Relaxed point defects in Sc5Pt6Cd (Immm)

Each is one defect in a periodic cell, named by the atoms that it adds and removes. Nearby atoms may have rearranged, and its site needn't be the most stable one. Unless it was free, the lattice is the bulk crystal's, which may come from another functional.

One Pt vacancy (Cd5Pt29Sc25), relaxed in r2SCAN:
59
Lattice="6.9502 3.2819 -6.9465 6.9502 3.2819 6.9465 -4.6334 -13.1277 0" pbc="T T T"
Sc 4.635 -6.563 -4.757
Sc 4.639 -0.004 -4.762
Sc 4.643 -3.283 -4.61
Pt 2.317 -8.274 -4.543
Pt 2.326 -4.87 -4.505
Pt 6.942 -1.7 -4.533
Pt 6.958 1.731 -4.482
Pt 0.034 -8.134 -2.411
Pt 4.627 -8.138 -2.406
Pt 4.666 -4.971 -2.425
Pt 4.635 -1.571 -2.433
Pt 4.607 1.574 -2.428
Pt 9.256 1.569 -2.411
Sc 2.326 -6.561 -2.345
Sc 6.955 -6.564 -2.342
Sc 2.313 -0.004 -2.343
Sc 6.949 0 -2.34
Sc 2.318 -9.815 -2.166
Sc 2.318 -3.28 -2.21
Sc 6.957 -3.274 -2.185
Pt -2.36 -11.657 0
Cd 0.004 -9.851 0
Pt -2.298 -8.072 0
Sc 0.076 -6.632 0
Sc 4.585 -6.616 0
Sc 9.237 -6.574 0
Pt 2.341 -5.111 0
Pt 6.862 -5.075 0
Cd 0.01 -3.26 0
Cd 4.636 -3.259 0
Cd 9.261 -3.285 0
Pt 2.297 -1.534 0
Pt 7.002 -1.457 0
Sc 4.624 -0.013 0
Sc 9.301 0.026 0
Pt 6.936 1.54 0
Pt 11.719 1.474 0
Cd 9.267 3.268 0
Pt 11.544 5.055 0
Sc 2.318 -9.815 2.166
Sc 2.318 -3.28 2.21
Sc 6.957 -3.274 2.185
Sc 2.326 -6.561 2.345
Sc 6.955 -6.564 2.342
Sc 2.313 -0.004 2.343
Sc 6.949 0 2.34
Pt 0.034 -8.134 2.411
Pt 4.627 -8.138 2.406
Pt 4.666 -4.971 2.425
Pt 4.635 -1.571 2.433
Pt 4.607 1.574 2.428
Pt 9.256 1.569 2.411
Pt 2.317 -8.274 4.543
Pt 2.326 -4.87 4.505
Pt 6.942 -1.7 4.533
Pt 6.958 1.731 4.482
Sc 4.643 -3.283 4.61
Sc 4.635 -6.563 4.757
Sc 4.639 -0.004 4.762
